Relaxed crystal structures

RbBiS2 (R-3m), relaxed in HSE06:
{"group": "R-3m", "cell": {"a": 4.149, "c": 23.104}, "sites": [["Rb", "3a", 0, 0, 0], ["Bi", "3b", 0, 0, 0.5], ["S", "6c", 0, 0, 0.2335]]}

RbPSe2 (Imm2), relaxed in HSE06:
{"group": "Imm2", "cell": {"a": 5.408, "b": 7.841, "c": 8.215}, "sites": [["Rb", "2a", 0, 0, 0], ["P", "2a", 0, 0, 0.5147], ["Se", "4d", 0, 0.2253, 0.3702]]}

RbAsSe2 (C2/m), relaxed in HSE06:
{"group": "C2/m", "cell": {"a": 7.488, "b": 7.921, "c": 9.563, "beta": 95.31}, "sites": [["Rb", "4i", 0.724, 0, 0.3066], ["As", "4i", 0.2143, 0, 0.0837], ["Se", "4i", 0.2199, 0, 0.3252], ["Se", "4g", 0, 0.2251, 0]]}

CsAsSe2 (C2/m), relaxed in HSE06:
{"group": "C2/m", "cell": {"a": 10.484, "b": 10.326, "c": 7.416, "beta": 104.77}, "sites": [["Cs", "4h", 0, 0.2453, 0.5], ["As", "4i", 0.1697, 0, 0.0883], ["Se", "4i", 0.2342, 0, 0.4091], ["Se", "4g", 0, 0.1696, 0]]}

CsAsSe2 (Cm), relaxed in HSE06:
{"group": "Cm", "cell": {"a": 13.61, "b": 7.521, "c": 7.259, "beta": 97.96}, "sites": [["Cs", "2a", 0, 0, 0], ["Cs", "2a", 0.457, 0, 0.4294], ["As", "2a", 0.6756, 0, 0.8919], ["As", "2a", 0.7642, 0, 0.3403], ["Se", "2a", 0.5128, 0, 0.9419], ["Se", "2a", 0.9264, 0, 0.4788], ["Se", "4b", 0.2579, 0.2697, 0.0996]]}

CsPSe2 (C2/m), relaxed in HSE06:
{"group": "C2/m", "cell": {"a": 12.792, "b": 7.485, "c": 7.478, "beta": 110.32}, "sites": [["Cs", "4i", 0.2172, 0, 0.7722], ["P", "4i", 0.0777, 0, 0.2304], ["Se", "4g", 0, 0.2206, 0], ["Se", "4i", 0.2567, 0, 0.2945]]}

CsAsS2 (C2/m), relaxed in HSE06:
{"group": "C2/m", "cell": {"a": 7.452, "b": 7.996, "c": 9.36, "beta": 97.47}, "sites": [["Cs", "4i", 0.7149, 0, 0.3018], ["As", "4i", 0.2067, 0, 0.0872], ["S", "4i", 0.2114, 0, 0.3179], ["S", "4g", 0, 0.2065, 0]]}
